Relaxed structures: BaAgAlH6

Films of BaAgAlH6 with (110) faces were cut to different thicknesses. Each has the bulk's composition, and bare surfaces. The in-plane lattice was held at the bulk's, and all atoms relaxed.

The (110) surface of BaAgAlH6 (F-43m), 5.4 Å film, relaxed in PBEsol (VASP):
18
Lattice="7.6659 0 0 0 5.4206 0 0 0 18.2597" pbc="T T F"
H 1.908 1.273 6.598
H 1.908 4.148 6.598
H 7.3 0 7.243
Al 2.22 0 7.613
Ba 0.038 2.71 7.567
H 3.932 0 7.959
Ag 5.807 0 8.151
H 1.859 1.18 9.001
H 1.859 4.241 9.001
H 5.692 1.531 9.259
H 5.692 3.89 9.259
Ag 1.974 2.71 10.109
H 0.099 2.71 10.3
Al 6.053 2.71 10.647
Ba 3.871 0 10.692
H 3.467 2.71 11.016
H 5.741 1.438 11.662
H 5.741 3.983 11.662

The (110) surface of BaAgAlH6 (F-43m), 8.1 Å film, relaxed in PBEsol (VASP):
27
Lattice="7.6659 0 0 0 5.4206 0 0 0 20.9701" pbc="T T F"
H 1.846 1.274 6.533
H 1.846 4.147 6.533
H 7.384 0 7.328
Al 2.169 0 7.535
H 3.932 0 7.743
Ba 0.133 2.71 7.699
Ag 5.767 0 7.987
H 1.926 1.205 8.949
H 1.926 4.216 8.949
H 5.741 1.471 9.226
H 5.741 3.949 9.226
Ba 3.701 0 10.485
Ag 1.882 2.71 10.485
H 3.889 2.71 10.485
Al 5.738 2.71 10.485
H 7.623 2.71 10.485
H 5.741 1.471 11.744
H 5.741 3.949 11.744
H 1.926 1.205 12.021
H 1.926 4.216 12.021
Ag 5.767 0 12.983
H 3.932 0 13.227
Ba 0.133 2.71 13.271
Al 2.169 0 13.435
H 7.384 0 13.642
H 1.846 1.274 14.437
H 1.846 4.147 14.437

The (110) surface of BaAgAlH6 (F-43m), 10.8 Å film, relaxed in PBEsol (VASP):
36
Lattice="7.6659 0 0 0 5.4206 0 0 0 23.6804" pbc="T T F"
H 1.86 1.271 6.577
H 1.86 4.15 6.577
H 7.333 0 7.242
Al 2.198 0 7.576
Ba 0.091 2.71 7.654
H 3.931 0 7.785
Ag 5.758 0 7.971
H 1.925 1.204 8.992
H 1.925 4.216 8.992
H 5.707 1.476 9.179
H 5.707 3.945 9.179
Ag 1.921 2.71 10.315
Al 5.743 2.71 10.445
H 7.599 2.71 10.368
H 3.91 2.71 10.469
Ba 3.804 0 10.575
H 5.777 1.449 11.697
H 5.777 3.971 11.697
H 1.944 1.261 11.983
H 1.944 4.16 11.983
Ba 7.637 2.71 13.105
H 0.077 0 13.211
Al 1.91 0 13.236
H 3.766 0 13.312
Ag 5.754 0 13.365
H 1.874 1.234 14.502
H 1.874 4.186 14.502
H 5.758 1.506 14.689
H 5.758 3.915 14.689
Ag 1.925 2.71 15.709
H 0.098 2.71 15.895
Ba 3.924 0 16.026
Al 6.031 2.71 16.105
H 3.5 2.71 16.438
H 5.693 1.439 17.104
H 5.693 3.981 17.104
